Monoclinic Mg4Au6InHg from first principles

Mg4Au6InHg was derived from Mg2Ag3In (P-3m1; itself a constructed crystal) by making a 1 + 1 superlattice of In and Hg (10-10) planes ({211} on the underlying cubic axes), then replacing Ag by Au.

r2SCAN: meta-GGA DFT (our DFT code), gave the structure
PET-MAD-S 1.6: machine-learned potential, relaxed for itself
GAM: plane-wave DFT (VASP), relaxed for itself

Computing times, on virtual CPUs of a shared Intel Xeon server
Method | k-points | One run
r2SCAN (our DFT code) | 7×6×4 | 2.3 min on 2 CPUs
GAM (VASP) | 7×6×4 | not given
r2SCAN+SOC (our DFT code) | 7×6×4 | 2.5 min on 4 CPUs
HSE06 (our DFT code) | 7×6×4 | 3.1 min on 8 CPUs
PET-MAD-S 1.6 | n/a | 1 s on 1 CPU
One run is the wall time to compute the 12-atom cell from scratch, at fixed geometry with those k-points, plus any analysis of its bands, orbitals and charges, which differs between methods.

r2SCAN: This metal's shear constants change too much with the k-mesh or smearing to give. GAM is a nonseparable gradient functional of the Minnesota family, made for molecules, including those with transition metals. The density of states is a broadened average over interpolated bands, and can be 20% or more from the value at the Fermi level itself.

{"space_group": "P2/m (No. 10)", "abc_angstrom": [5.766, 4.695, 8.073], "angles": [90, 90.26, 90], "sites": [["Mg", "2n", 0.191, 0.5, 0.1639], ["Mg", "2m", 0.1737, 0, 0.6706], ["Au", "1a", 0, 0, 0], ["Au", "1f", 0, 0.5, 0.5], ["Au", "2n", 0.708, 0.5, 0.1725], ["Au", "2m", 0.3072, 0, 0.3407], ["Hg", "1d", 0.5, 0, 0], ["In", "1h", 0.5, 0.5, 0.5]]}

Property | Method and value
Formation energy (eV/atom) | r2SCAN gives −0.435, PET-MAD-S 1.6 gives −0.438, GAM gives −0.230
Volume per atom (Å³) | r2SCAN gives 18.21, PET-MAD-S 1.6 gives 18.30, GAM gives 19.56
Bulk modulus (GPa) | r2SCAN gives 95, PET-MAD-S 1.6 gives 84
Density of states within 0.4 eV of E_F (states/eV per atom) | r2SCAN gives 0.24, GAM gives 0.27

It has no band gap in r2SCAN. It has none in HSE06 either.

At 0 K, PET-MAD-S 1.6 finds a vibration that is very soft or unstable.